Relaxed surfaces of Li2GaRhTi2O8 (Cmc21)

Miller indices refer to the conventional cell with roughly a = 5.9 Å, b = 10.2 Å, c = 9.6 Å. A slab's termination, or an adsorbate's site, needn't be the most stable one. Unless it was free, the lattice is the bulk crystal's, which may come from another functional.

A (110) slab (8 Ga, 16 Li, 64 O, 8 Rh and 16 Ti atoms), relaxed in r2SCAN:
112
Lattice="5.7628 9.578 0 -5.7628 9.578 0 0 0 24.9517" pbc="T T F"
O -4.596 10.808 6.094
O 1.166 10.805 6.095
O -1.893 11.468 6.406
O 3.869 11.465 6.405
Ti -0.114 2.117 6.913
Ti -0.112 11.698 6.913
O -3.007 8.367 7.042
O 2.754 8.363 7.04
Ga -3.116 10.189 7.007
Ga 2.646 10.185 7.007
O -0.614 3.976 7.075
O -0.324 8.348 7.109
O -0.614 13.558 7.074
O -0.325 17.937 7.115
Rh -2.45 13.497 7.187
Rh 3.313 13.493 7.185
Li 1.252 7.383 7.601
Li 1.25 16.974 7.607
Ti -1.598 7.471 7.845
Ti 4.165 7.474 7.847
O 1.712 3.307 7.942
O 1.71 12.885 7.942
O -2.684 5.653 8.32
O 3.077 5.656 8.321
O -0.061 1.523 8.627
Li 0.323 4.583 8.569
O -0.039 6.316 8.627
O -0.061 11.1 8.627
Li 0.325 14.163 8.567
O -0.041 15.897 8.624
Li 0.045 9.308 8.718
Li 0.04 18.889 8.728
O -3.041 10.599 8.873
O 2.721 10.597 8.872
O -1.452 8.234 9.589
O 4.31 8.234 9.592
Ti -4.321 11.949 9.591
Ti 1.441 11.949 9.591
O -4.363 8.283 9.656
O 1.4 8.284 9.657
Li -1.37 11.805 9.791
Li 4.393 11.806 9.792
Ga -2.672 5.217 10.163
Ga 3.09 5.218 10.163
Ti 0.111 7.133 10.206
Ti 0.111 16.71 10.206
O 0.165 3.491 10.279
O 0.165 13.069 10.279
O -2.829 12.947 10.384
O 2.934 12.946 10.384
Rh -2.904 9.36 10.486
Rh 2.858 9.361 10.487
O -1.223 5.837 11.134
O 1.544 5.921 11.143
O -1.222 15.415 11.133
O 1.543 15.498 11.142
O -1.481 10.626 11.319
O 4.282 10.626 11.32
O -4.247 10.709 11.309
O 1.516 10.71 11.31
Rh 0.201 4.572 11.966
Rh 0.201 14.149 11.966
O 0.126 8.158 12.07
O 0.126 17.736 12.068
O -2.868 8.279 12.172
O 2.894 8.28 12.174
Ti -2.814 11.922 12.246
Ti 2.949 11.922 12.246
Ga -0.03 0.429 12.29
Ga -0.031 10.007 12.29
Li -1.334 7.017 12.661
Li -1.333 16.594 12.661
O 1.66 3.494 12.796
O 1.66 13.073 12.796
O -1.251 3.445 12.862
Ti -4.145 7.16 12.861
Ti 1.618 7.16 12.861
O -1.251 13.022 12.862
O 0.339 5.809 13.581
O 0.339 15.387 13.58
Li -2.744 14.099 13.728
Li 3.02 14.101 13.725
O -2.642 6.313 13.826
O 3.121 6.312 13.826
O -2.663 11.106 13.826
O 3.1 11.108 13.827
Li -3.026 9.372 13.885
Li 2.735 9.375 13.884
O -0.018 0.867 14.132
O -0.018 10.444 14.132
O -4.415 8.096 14.51
O 1.35 8.094 14.513
Ti -1.108 2.685 14.607
Ti -1.108 12.262 14.608
Li -3.958 12.179 14.842
Li 1.806 12.184 14.841
Rh -0.252 8.707 15.267
O -2.381 13.143 15.339
O 3.382 13.147 15.338
Rh -0.252 18.285 15.267
O 0.303 3.576 15.412
Ga 0.415 5.398 15.446
O -2.088 8.766 15.379
O 3.674 8.769 15.378
O 0.303 13.155 15.412
Ga 0.414 14.977 15.446
Ti -2.589 6.907 15.54
Ti 3.172 6.909 15.539
O -0.809 6.676 16.048
O -0.81 16.256 16.046
O 1.894 6.018 16.359
O 1.893 15.597 16.359

A (110) slab with H2O added as an adsorbate (8 Ga, 2 H, 16 Li, 65 O, 8 Rh and 16 Ti atoms), relaxed in r2SCAN with the first 34 atoms held:
115
Lattice="5.7628 9.578 0 -5.7628 9.578 0 0 0 24.9517" pbc="T T F"
O -4.596 10.808 6.094
O 1.166 10.805 6.095
O -1.893 11.468 6.406
O 3.869 11.465 6.405
Ti -0.114 2.117 6.913
Ti -0.112 11.698 6.913
O -3.007 8.367 7.042
O 2.754 8.363 7.04
Ga -3.116 10.189 7.007
Ga 2.646 10.185 7.007
O -0.614 3.976 7.075
O -0.324 8.348 7.109
O -0.614 13.558 7.074
O -0.325 17.937 7.115
Rh -2.45 13.497 7.187
Rh 3.313 13.493 7.185
Li 1.252 7.383 7.601
Li 1.25 16.974 7.607
Ti -1.598 7.471 7.845
Ti 4.165 7.474 7.847
O 1.712 3.307 7.942
O 1.71 12.885 7.942
O -2.684 5.653 8.32
O 3.077 5.656 8.321
O -0.061 1.523 8.627
Li 0.323 4.583 8.569
O -0.039 6.316 8.627
O -0.061 11.1 8.627
Li 0.325 14.163 8.567
O -0.041 15.897 8.624
Li 0.045 9.308 8.718
Li 0.04 18.889 8.728
O -3.041 10.599 8.873
O 2.721 10.597 8.872
O 4.307 8.23 9.597
O -1.455 8.254 9.566
O 1.413 8.289 9.626
Ti -4.312 11.944 9.588
Ti 1.457 11.949 9.598
O -4.374 8.281 9.652
Li -1.357 11.812 9.818
Li 4.392 11.8 9.799
O 0.145 3.501 10.228
Ga -2.691 5.215 10.16
Ga 3.08 5.214 10.176
Ti 0.123 7.145 10.205
Ti 0.105 16.698 10.217
O 0.185 13.084 10.276
O -2.818 12.934 10.392
O 2.936 12.939 10.388
Rh -2.915 9.351 10.466
Rh 2.858 9.352 10.486
O -1.257 5.863 11.115
O 1.505 5.921 11.091
O -1.205 15.391 11.125
O 1.546 15.511 11.153
O 4.288 10.609 11.327
O -4.24 10.678 11.338
O 1.507 10.714 11.321
O -1.549 10.623 11.36
Rh 0.147 4.587 11.887
O 0.093 8.176 11.989
Rh 0.242 14.156 11.968
O -2.895 8.236 12.08
O 0.107 17.696 12.106
O 2.887 8.245 12.165
Ga -0.04 0.377 12.296
Ga -0.055 10.003 12.271
Ti -2.853 11.922 12.276
Ti 2.944 11.891 12.288
O 1.549 3.44 12.589
Li -1.337 7.052 12.655
Li -1.395 16.498 12.699
O -1.216 3.413 12.849
O -1.146 12.953 12.798
O 1.725 13.113 12.82
Ti -4.096 7.2 12.878
Ti 1.603 7.175 12.898
O 0.194 5.85 13.5
O 0.353 15.365 13.612
O 2.902 6.007 13.688
Li -2.617 4.507 13.827
O -2.641 6.342 13.845
O 3.149 11.05 13.841
Li 2.82 9.271 13.941
O -2.701 11.43 14.04
Li 2.163 4.159 14.109
O -0.136 10.556 14.076
O -0.018 0.747 14.17
O 1.204 8.253 14.376
Ti -0.857 2.627 14.537
Ti -1.019 12.337 14.493
O -4.305 8.123 14.609
Li -3.788 10.059 14.715
Li 2.006 12.05 15.048
O 3.687 8.096 15.087
Rh -0.426 8.76 15.152
O 0.554 3.698 15.279
Rh -0.306 17.956 15.314
Ga 0.289 5.555 15.364
O 0.441 13.03 15.43
O 3.657 12.972 15.421
O -2.111 13.691 15.403
Ga 0.595 14.853 15.443
Ti 3.397 6.051 15.46
Ti -2.689 7.119 15.504
O -2.2 9.056 15.753
O -0.866 6.852 15.97
O -0.624 16.059 16.175
O 1.845 5.944 16.32
O 2.066 15.529 16.345
Li -3.617 12.907 16.351
H -2.865 10.314 16.583
O -3.514 11.015 16.884
H -3.945 10.646 17.66

A (110) slab with H2O added as an adsorbate (8 Ga, 2 H, 16 Li, 65 O, 8 Rh and 16 Ti atoms), relaxed in r2SCAN with the first 34 atoms held:
115
Lattice="5.7628 9.578 0 -5.7628 9.578 0 0 0 24.9517" pbc="T T F"
O -4.596 10.808 6.094
O 1.166 10.805 6.095
O -1.893 11.468 6.406
O 3.869 11.465 6.405
Ti -0.114 2.117 6.913
Ti -0.112 11.698 6.913
O -3.007 8.367 7.042
O 2.754 8.363 7.04
Ga -3.116 10.189 7.007
Ga 2.646 10.185 7.007
O -0.614 3.976 7.075
O -0.324 8.348 7.109
O -0.614 13.558 7.074
O -0.325 17.937 7.115
Rh -2.45 13.497 7.187
Rh 3.313 13.493 7.185
Li 1.252 7.383 7.601
Li 1.25 16.974 7.607
Ti -1.598 7.471 7.845
Ti 4.165 7.474 7.847
O 1.712 3.307 7.942
O 1.71 12.885 7.942
O -2.684 5.653 8.32
O 3.077 5.656 8.321
O -0.061 1.523 8.627
Li 0.323 4.583 8.569
O -0.039 6.316 8.627
O -0.061 11.1 8.627
Li 0.325 14.163 8.567
O -0.041 15.897 8.624
Li 0.045 9.308 8.718
Li 0.04 18.889 8.728
O -3.041 10.599 8.873
O 2.721 10.597 8.872
O 4.306 8.229 9.598
O -1.456 8.254 9.567
O 1.411 8.29 9.628
Ti -4.309 11.946 9.589
Ti 1.458 11.948 9.598
O -4.373 8.281 9.653
Li -1.355 11.81 9.823
Li 4.394 11.802 9.799
O 0.147 3.503 10.229
Ga -2.689 5.213 10.159
Ga 3.08 5.213 10.176
Ti 0.12 7.147 10.204
Ti 0.104 16.698 10.216
O 0.186 13.082 10.278
O -2.817 12.933 10.395
O 2.937 12.938 10.389
Rh -2.915 9.352 10.469
Rh 2.857 9.354 10.486
O -1.258 5.864 11.118
O 1.505 5.924 11.091
O -1.204 15.388 11.125
O 1.545 15.508 11.152
O 4.287 10.608 11.326
O -4.238 10.68 11.343
O 1.508 10.715 11.326
O -1.553 10.624 11.368
Rh 0.149 4.588 11.887
O 0.089 8.179 11.99
Rh 0.243 14.152 11.969
O -2.898 8.24 12.086
O 0.107 17.694 12.104
O 2.888 8.251 12.167
Ga -0.04 0.375 12.29
Ga -0.055 10.006 12.279
Ti -2.851 11.928 12.283
Ti 2.947 11.889 12.291
O 1.553 3.446 12.593
Li -1.333 7.051 12.66
Li -1.397 16.502 12.694
O -1.208 3.41 12.849
O -1.14 12.947 12.806
O 1.729 13.113 12.823
Ti -4.096 7.186 12.87
Ti 1.601 7.179 12.89
O 0.198 5.847 13.507
O 0.347 15.363 13.611
O 2.906 6.031 13.687
Li -2.605 4.507 13.824
O -2.638 6.339 13.845
O 3.157 11.052 13.846
Li 2.809 9.277 13.938
Li 2.168 4.197 14.097
O -0.139 10.561 14.083
O -2.706 11.44 14.056
O -0.006 0.739 14.166
O 1.191 8.259 14.369
Ti -0.845 2.626 14.536
Ti -1.021 12.338 14.505
O -4.321 8.097 14.599
Li -3.715 9.963 14.611
O 3.676 8.123 15.105
Li 2.014 12.062 15.052
Rh -0.431 8.759 15.162
O 0.571 3.688 15.288
Rh -0.311 17.964 15.303
Ga 0.287 5.549 15.37
O 0.441 13.033 15.438
O 3.672 12.98 15.418
O -2.096 13.734 15.38
Ga 0.584 14.859 15.441
Ti 3.395 6.075 15.46
Ti -2.688 7.111 15.506
O -2.224 9.057 15.722
O -0.868 6.848 15.978
O -0.625 16.075 16.174
O 1.842 5.947 16.318
Li -3.569 12.922 16.34
O 2.061 15.522 16.342
H -2.594 10.438 16.58
O -2.954 11.241 17.047
H -2.817 11.077 17.984

A (110) slab with H2O added as an adsorbate (8 Ga, 2 H, 16 Li, 65 O, 8 Rh and 16 Ti atoms), relaxed in r2SCAN with the first 34 atoms held:
115
Lattice="5.7628 9.578 0 -5.7628 9.578 0 0 0 24.9517" pbc="T T F"
O -4.596 10.808 6.094
O 1.166 10.805 6.095
O -1.893 11.468 6.406
O 3.869 11.465 6.405
Ti -0.114 2.117 6.913
Ti -0.112 11.698 6.913
O -3.007 8.367 7.042
O 2.754 8.363 7.04
Ga -3.116 10.189 7.007
Ga 2.646 10.185 7.007
O -0.614 3.976 7.075
O -0.324 8.348 7.109
O -0.614 13.558 7.074
O -0.325 17.937 7.115
Rh -2.45 13.497 7.187
Rh 3.313 13.493 7.185
Li 1.252 7.383 7.601
Li 1.25 16.974 7.607
Ti -1.598 7.471 7.845
Ti 4.165 7.474 7.847
O 1.712 3.307 7.942
O 1.71 12.885 7.942
O -2.684 5.653 8.32
O 3.077 5.656 8.321
O -0.061 1.523 8.627
Li 0.323 4.583 8.569
O -0.039 6.316 8.627
O -0.061 11.1 8.627
Li 0.325 14.163 8.567
O -0.041 15.897 8.624
Li 0.045 9.308 8.718
Li 0.04 18.889 8.728
O -3.041 10.599 8.873
O 2.721 10.597 8.872
O -1.463 8.211 9.604
O 4.293 8.241 9.575
O -4.351 8.291 9.627
Ti -4.31 11.949 9.595
Ti 1.461 11.944 9.618
O 1.381 8.269 9.654
Li -1.354 11.816 9.786
Li 4.392 11.809 9.804
Ga -2.688 5.213 10.154
Ga 3.088 5.217 10.166
Ti 0.114 7.108 10.223
Ti 0.125 16.713 10.209
O 0.175 3.493 10.277
O 0.178 13.077 10.279
O -2.817 12.943 10.38
O 2.938 12.938 10.375
Rh -2.91 9.366 10.474
Rh 2.837 9.35 10.471
O -1.226 15.407 11.131
O 1.525 15.517 11.099
O -1.24 5.781 11.187
O 1.536 5.908 11.16
O -1.46 10.608 11.294
O 4.207 10.609 11.331
O -4.25 10.73 11.288
O 1.514 10.711 11.359
Rh 0.224 14.175 11.945
Rh 0.243 4.521 11.987
O 0.078 17.791 11.969
O 0.115 8.128 12.097
O 2.856 8.224 12.077
O -2.903 8.339 12.148
Ga -0.046 0.476 12.256
Ga -0.038 9.97 12.308
Ti -2.763 11.903 12.252
Ti 2.99 11.905 12.33
Li -1.441 7.144 12.587
O 1.776 13.213 12.744
Li -1.341 16.643 12.656
O -1.138 3.256 12.822
O 1.731 3.493 12.825
Ti 1.665 7.169 12.88
Ti -4.212 7.267 12.919
O -1.187 12.972 12.88
Li -2.299 4.713 13.147
O 0.257 15.463 13.507
O 0.382 5.747 13.615
O -2.748 6.342 13.69
O 3.127 6.336 13.836
O -2.624 11.005 13.776
Li -2.656 14.085 13.818
Li -2.914 9.264 14.022
O 2.967 11.315 14.037
O -0.133 0.968 14.061
O -0.032 10.291 14.191
O -4.505 8.312 14.409
O 1.447 8.072 14.611
Li 1.953 9.926 14.646
Ti -1.027 12.167 14.613
Li 1.977 12.856 14.704
Ti -1.099 2.67 14.8
Li -3.933 12.018 14.797
Rh -0.443 18.312 15.049
O -2.107 4.264 15.095
O -2.073 8.22 15.296
O 0.304 13.247 15.34
Ga 0.586 5.28 15.445
Rh -0.292 8.378 15.356
O -2.343 12.939 15.376
Ga 0.311 15.086 15.366
O 0.391 3.46 15.483
Ti -2.387 6.127 15.482
Ti 3.08 7.098 15.511
O 3.547 9.063 15.836
O -0.863 16.419 15.902
O -0.623 6.471 16.201
O 2.086 5.919 16.327
H 3.676 10.026 16.25
O 1.825 15.58 16.297
O 4.053 11.374 16.434
H 4.511 11.603 17.247

A (110) slab with H2O added as an adsorbate (8 Ga, 2 H, 16 Li, 65 O, 8 Rh and 16 Ti atoms), relaxed in r2SCAN with the first 34 atoms held:
115
Lattice="5.7628 9.578 0 -5.7628 9.578 0 0 0 24.9517" pbc="T T F"
O -4.596 10.808 6.094
O 1.166 10.805 6.095
O -1.893 11.468 6.406
O 3.869 11.465 6.405
Ti -0.114 2.117 6.913
Ti -0.112 11.698 6.913
O -3.007 8.367 7.042
O 2.754 8.363 7.04
Ga -3.116 10.189 7.007
Ga 2.646 10.185 7.007
O -0.614 3.976 7.075
O -0.324 8.348 7.109
O -0.614 13.558 7.074
O -0.325 17.937 7.115
Rh -2.45 13.497 7.187
Rh 3.313 13.493 7.185
Li 1.252 7.383 7.601
Li 1.25 16.974 7.607
Ti -1.598 7.471 7.845
Ti 4.165 7.474 7.847
O 1.712 3.307 7.942
O 1.71 12.885 7.942
O -2.684 5.653 8.32
O 3.077 5.656 8.321
O -0.061 1.523 8.627
Li 0.323 4.583 8.569
O -0.039 6.316 8.627
O -0.061 11.1 8.627
Li 0.325 14.163 8.567
O -0.041 15.897 8.624
Li 0.045 9.308 8.718
Li 0.04 18.889 8.728
O -3.041 10.599 8.873
O 2.721 10.597 8.872
O -1.469 8.212 9.601
O 4.289 8.211 9.592
O -4.377 8.282 9.644
Ti -4.31 11.946 9.615
Ti 1.452 11.965 9.566
O 1.366 8.285 9.674
Li -1.386 11.843 9.742
Li 4.399 11.811 9.811
Ga -2.693 5.22 10.157
Ga 3.062 5.236 10.176
Ti 0.115 7.102 10.225
Ti 0.111 16.698 10.214
O 0.176 3.52 10.252
O 0.179 13.072 10.285
O 2.947 12.94 10.408
O -2.829 12.956 10.4
Rh 2.848 9.343 10.48
Rh -2.931 9.364 10.468
O -1.249 15.412 11.147
O 1.52 15.513 11.131
O -1.248 5.796 11.198
O 1.532 5.95 11.18
O -1.509 10.64 11.232
O 1.546 10.728 11.244
O -4.256 10.731 11.297
O 4.227 10.615 11.351
Rh 0.262 4.553 11.968
Rh 0.191 14.169 11.96
O 0.047 17.779 12.015
O 0.045 8.168 12.118
O -2.924 8.313 12.149
Ga -0.023 10.023 12.102
O 2.751 8.298 12.186
Ga -0.025 0.463 12.267
Ti -2.703 11.944 12.283
Ti 2.889 11.872 12.264
Li -1.477 7.147 12.599
Li -1.438 16.67 12.625
O 1.754 13.192 12.748
O -1.143 3.315 12.758
O 1.74 3.489 12.837
Ti -4.217 7.285 12.918
O -1.221 12.976 12.902
Ti 1.526 7.273 13.015
Li -2.399 4.742 13.111
O 0.235 15.463 13.529
O 0.373 5.739 13.63
O 0.303 10.768 13.722
O -2.746 6.371 13.778
O -2.529 10.97 13.827
Li -2.602 14.078 13.819
O 3.076 6.375 13.879
O 3.071 11.333 14.024
O -0.068 1.004 14.083
Li -2.865 9.231 14.343
O -4.601 8.286 14.433
Ti -1.074 2.734 14.499
Li 1.959 9.891 14.58
Ti -0.881 11.883 14.633
Li 1.89 12.786 14.668
O 1.207 8.071 14.793
Li -3.997 11.943 14.765
O -2.19 4.148 15.101
O 0.162 13.227 15.347
Rh -0.399 18.419 15.258
O -2.464 12.861 15.448
Ga 0.266 15.086 15.358
O 0.342 3.382 15.478
Ga 0.606 5.19 15.452
Ti 3.081 7.061 15.542
O 3.53 8.976 15.455
Ti -2.445 6.017 15.555
O -2.195 8.082 15.735
Rh -0.406 8.245 15.914
O -0.573 10.371 16.014
O -0.883 16.42 16.003
H -2.4 13.447 16.208
O -0.669 6.236 16.266
O 2.088 5.823 16.362
O 1.76 15.443 16.361
H -0.925 10.545 16.896

A (110) slab with H2O added as an adsorbate (8 Ga, 2 H, 16 Li, 65 O, 8 Rh and 16 Ti atoms), relaxed in r2SCAN with the first 34 atoms held:
115
Lattice="5.7628 9.578 0 -5.7628 9.578 0 0 0 24.9517" pbc="T T F"
O -4.596 10.808 6.094
O 1.166 10.805 6.095
O -1.893 11.468 6.406
O 3.869 11.465 6.405
Ti -0.114 2.117 6.913
Ti -0.112 11.698 6.913
O -3.007 8.367 7.042
O 2.754 8.363 7.04
Ga -3.116 10.189 7.007
Ga 2.646 10.185 7.007
O -0.614 3.976 7.075
O -0.324 8.348 7.109
O -0.614 13.558 7.074
O -0.325 17.937 7.115
Rh -2.45 13.497 7.187
Rh 3.313 13.493 7.185
Li 1.252 7.383 7.601
Li 1.25 16.974 7.607
Ti -1.598 7.471 7.845
Ti 4.165 7.474 7.847
O 1.712 3.307 7.942
O 1.71 12.885 7.942
O -2.684 5.653 8.32
O 3.077 5.656 8.321
O -0.061 1.523 8.627
Li 0.323 4.583 8.569
O -0.039 6.316 8.627
O -0.061 11.1 8.627
Li 0.325 14.163 8.567
O -0.041 15.897 8.624
Li 0.045 9.308 8.718
Li 0.04 18.889 8.728
O -3.041 10.599 8.873
O 2.721 10.597 8.872
O -1.468 8.241 9.573
O 4.301 8.213 9.605
O 1.408 8.292 9.632
Ti -4.301 11.948 9.6
Ti 1.455 11.945 9.596
O -4.379 8.269 9.653
Li -1.363 11.808 9.816
Li 4.413 11.815 9.791
Ga -2.672 5.213 10.164
Ga 3.077 5.212 10.153
Ti 0.122 7.141 10.206
Ti 0.117 16.688 10.222
O 0.183 3.495 10.28
O 0.178 13.076 10.268
O -2.822 12.933 10.394
O 2.948 12.939 10.381
Rh -2.921 9.348 10.475
Rh 2.855 9.368 10.476
O -1.224 5.827 11.131
O 1.527 5.94 11.106
O -1.24 15.358 11.187
O 1.54 15.486 11.155
O -1.549 10.608 11.348
O 4.309 10.608 11.297
O 1.51 10.728 11.297
O -4.246 10.706 11.375
Rh 0.22 4.596 11.947
O 0.076 8.209 11.98
Rh 0.254 14.107 11.978
O -2.902 8.222 12.085
O 0.117 17.701 12.093
O 2.875 8.331 12.154
Ga -0.045 0.382 12.318
Ga -0.041 10.046 12.277
Ti -2.821 11.875 12.316
Ti 3 11.897 12.253
Li -1.43 16.714 12.596
O 1.764 3.616 12.749
Li -1.34 7.05 12.652
O -1.128 12.839 12.81
O 1.736 13.072 12.824
O -1.185 3.392 12.882
Ti -4.095 7.168 12.884
Ti 1.561 7.26 12.894
Li -2.317 14.291 13.116
O 0.257 5.884 13.513
O 0.383 15.322 13.615
O 3.013 6.334 13.689
Li -2.652 4.5 13.816
O -2.629 6.327 13.837
O 3.14 11.004 13.78
Li 2.84 9.259 13.995
O -0.123 10.555 14.083
O -2.764 11.336 14.05
O -0.03 0.711 14.195
O 1.222 8.308 14.387
Ti -1.019 2.586 14.614
O -4.336 8.055 14.606
Li -3.72 9.882 14.671
Ti -1.059 12.301 14.665
Li -3.777 12.857 14.709
Li 1.848 12.018 14.815
Rh -0.434 8.725 15.133
O -2.103 13.831 15.087
O 0.314 3.661 15.343
O 3.666 8.222 15.299
Rh -0.31 17.964 15.34
Ga 0.319 5.501 15.366
O 3.432 12.939 15.382
Ti 3.375 6.13 15.479
Ti -2.67 7.078 15.514
O 0.396 13.041 15.477
Ga 0.591 14.869 15.453
O -2.225 9.011 15.73
O -0.855 6.817 15.942
O -0.634 16.056 16.195
O 1.832 5.993 16.303
H -1.896 10.432 16.369
O 2.067 15.507 16.356
O -1.655 11.395 16.512
H -1.028 11.458 17.238

A (110) slab with NH3 added as an adsorbate (8 Ga, 3 H, 16 Li, 1 N, 64 O, 8 Rh and 16 Ti atoms), relaxed in r2SCAN with the first 34 atoms held:
116
Lattice="5.7628 9.578 0 -5.7628 9.578 0 0 0 24.9517" pbc="T T F"
O -4.596 10.808 6.094
O 1.166 10.805 6.095
O -1.893 11.468 6.406
O 3.869 11.465 6.405
Ti -0.114 2.117 6.913
Ti -0.112 11.698 6.913
O -3.007 8.367 7.042
O 2.754 8.363 7.04
Ga -3.116 10.189 7.007
Ga 2.646 10.185 7.007
O -0.614 3.976 7.075
O -0.324 8.348 7.109
O -0.614 13.558 7.074
O -0.325 17.937 7.115
Rh -2.45 13.497 7.187
Rh 3.313 13.493 7.185
Li 1.252 7.383 7.601
Li 1.25 16.974 7.607
Ti -1.598 7.471 7.845
Ti 4.165 7.474 7.847
O 1.712 3.307 7.942
O 1.71 12.885 7.942
O -2.684 5.653 8.32
O 3.077 5.656 8.321
O -0.061 1.523 8.627
Li 0.323 4.583 8.569
O -0.039 6.316 8.627
O -0.061 11.1 8.627
Li 0.325 14.163 8.567
O -0.041 15.897 8.624
Li 0.045 9.308 8.718
Li 0.04 18.889 8.728
O -3.041 10.599 8.873
O 2.721 10.597 8.872
O -1.469 8.242 9.575
O 4.3 8.213 9.605
O 1.404 8.294 9.636
Ti -4.299 11.949 9.602
Ti 1.456 11.944 9.593
O -4.379 8.272 9.654
Li -1.348 2.239 9.791
Li -1.361 11.805 9.818
Ga -2.672 5.212 10.163
Ga 3.076 5.212 10.152
Ti 0.117 7.142 10.204
Ti 0.116 16.69 10.22
O 0.185 3.5 10.277
O 0.179 13.074 10.266
O -2.819 12.933 10.391
O 2.95 12.938 10.381
Rh -2.92 9.351 10.479
Rh 2.855 9.369 10.478
O -1.227 5.83 11.132
O 1.528 5.946 11.108
O -1.243 15.356 11.189
O 1.54 15.488 11.152
O 4.31 10.61 11.298
O 1.51 10.728 11.306
O -1.545 10.609 11.358
O -4.242 10.71 11.378
Rh 0.223 4.601 11.945
O 0.072 8.212 11.987
Rh 0.254 14.107 11.974
O -2.903 8.229 12.094
O 0.117 17.704 12.087
O 2.881 8.328 12.16
Ti 3 11.895 12.25
Ga -0.041 0.385 12.313
Ga -0.038 10.047 12.294
Ti -2.808 11.884 12.32
Li -1.424 16.711 12.603
O 1.774 3.627 12.741
Li -1.343 7.051 12.65
O -1.128 12.845 12.81
O 1.743 13.077 12.819
O -1.178 3.39 12.879
Ti -4.103 7.168 12.878
Ti 1.56 7.264 12.888
Li -2.299 14.305 13.106
O 0.259 5.884 13.519
O 0.367 15.329 13.604
O 3.012 6.335 13.7
Li -2.637 4.496 13.797
O -2.631 6.316 13.832
O 3.142 11.011 13.785
Li 2.835 9.265 13.987
O -0.12 10.568 14.107
O -2.765 11.351 14.061
O -0.031 0.712 14.191
O 1.193 8.306 14.375
Ti -1.008 2.59 14.608
O -4.365 8.035 14.597
Li -3.681 9.85 14.622
Li 1.981 3.301 14.65
Ti -1.04 12.291 14.677
Li 1.867 12.044 14.804
O -2.108 13.827 15.114
Rh -0.419 8.745 15.195
O 0.331 3.659 15.35
O 3.648 8.235 15.313
Rh -0.325 17.975 15.334
Ga 0.323 5.504 15.371
O 3.448 12.953 15.378
Ga 0.587 14.89 15.442
Ti 3.37 6.127 15.485
Ti -2.662 7.05 15.509
O 0.416 13.063 15.451
O -2.24 8.967 15.648
O -0.853 6.811 15.972
O -0.643 16.066 16.195
O 1.83 5.991 16.322
O 2.053 15.51 16.371
H -1.995 10.573 16.638
N -1.569 11.498 16.701
H -2.203 12.149 17.152
H -0.741 11.428 17.281

A (110) slab with NH3 added as an adsorbate (8 Ga, 3 H, 16 Li, 1 N, 64 O, 8 Rh and 16 Ti atoms), relaxed in r2SCAN with the first 34 atoms held:
116
Lattice="5.7628 9.578 0 -5.7628 9.578 0 0 0 24.9517" pbc="T T F"
O -4.596 10.808 6.094
O 1.166 10.805 6.095
O -1.893 11.468 6.406
O 3.869 11.465 6.405
Ti -0.114 2.117 6.913
Ti -0.112 11.698 6.913
O -3.007 8.367 7.042
O 2.754 8.363 7.04
Ga -3.116 10.189 7.007
Ga 2.646 10.185 7.007
O -0.614 3.976 7.075
O -0.324 8.348 7.109
O -0.614 13.558 7.074
O -0.325 17.937 7.115
Rh -2.45 13.497 7.187
Rh 3.313 13.493 7.185
Li 1.252 7.383 7.601
Li 1.25 16.974 7.607
Ti -1.598 7.471 7.845
Ti 4.165 7.474 7.847
O 1.712 3.307 7.942
O 1.71 12.885 7.942
O -2.684 5.653 8.32
O 3.077 5.656 8.321
O -0.061 1.523 8.627
Li 0.323 4.583 8.569
O -0.039 6.316 8.627
O -0.061 11.1 8.627
Li 0.325 14.163 8.567
O -0.041 15.897 8.624
Li 0.045 9.308 8.718
Li 0.04 18.889 8.728
O -3.041 10.599 8.873
O 2.721 10.597 8.872
O -1.469 8.242 9.573
O 4.298 8.213 9.606
O 1.406 8.293 9.633
Ti -4.3 11.948 9.602
Ti 1.455 11.944 9.593
O -4.381 8.27 9.653
Li -1.364 11.806 9.814
Li 4.413 11.815 9.791
Ga -2.673 5.211 10.162
Ga 3.074 5.211 10.152
Ti 0.121 7.14 10.206
Ti 0.115 16.689 10.222
O 0.183 3.499 10.277
O 0.178 13.074 10.266
O -2.821 12.933 10.388
O 2.949 12.937 10.382
Rh -2.922 9.349 10.475
Rh 2.853 9.368 10.478
O -1.228 5.828 11.13
O 1.525 5.943 11.104
O -1.244 15.354 11.19
O 1.537 15.485 11.151
O 4.309 10.608 11.298
O 1.508 10.727 11.303
O -1.55 10.609 11.35
O -4.245 10.709 11.375
Rh 0.223 4.6 11.942
O 0.071 8.211 11.983
Rh 0.254 14.104 11.975
O -2.907 8.225 12.088
O 0.114 17.701 12.088
O 2.87 8.334 12.161
Ga -0.041 0.383 12.314
Ga -0.045 10.048 12.282
Ti -2.808 11.882 12.319
Ti 2.999 11.893 12.251
Li -1.349 7.051 12.646
Li -1.436 16.717 12.593
O 1.775 3.629 12.735
O -1.129 12.839 12.809
O 1.74 13.073 12.82
O -1.179 3.388 12.88
Ti -4.101 7.164 12.879
Ti 1.55 7.273 12.906
Li -2.289 14.31 13.093
O 0.258 5.883 13.517
O 0.369 15.323 13.606
O 3.009 6.334 13.694
Li -2.639 4.491 13.802
O -2.635 6.31 13.825
O 3.142 11.007 13.785
Li 2.847 9.26 13.999
O -0.14 10.554 14.095
O -2.776 11.35 14.059
O -0.031 0.708 14.192
O 1.218 8.309 14.399
Ti -1.009 2.583 14.607
Li 1.974 3.308 14.635
O -4.352 8.036 14.598
Li -3.686 9.854 14.637
Ti -1.056 12.296 14.683
Li 1.863 12.033 14.811
Rh -0.443 8.732 15.147
O -2.106 13.827 15.103
O 0.33 3.653 15.348
O 3.657 8.226 15.316
Rh -0.314 17.966 15.34
Ga 0.322 5.498 15.368
O 3.448 12.942 15.382
Ga 0.59 14.879 15.442
Ti 3.371 6.143 15.479
Ti -2.666 7.049 15.505
O 0.41 13.051 15.456
O -2.246 8.967 15.672
O -0.853 6.809 15.95
O -0.639 16.056 16.195
O 1.834 5.982 16.317
O 2.058 15.499 16.366
H -1.964 10.549 16.664
N -1.605 11.506 16.706
H -2.314 12.109 17.109
H -0.805 11.53 17.329
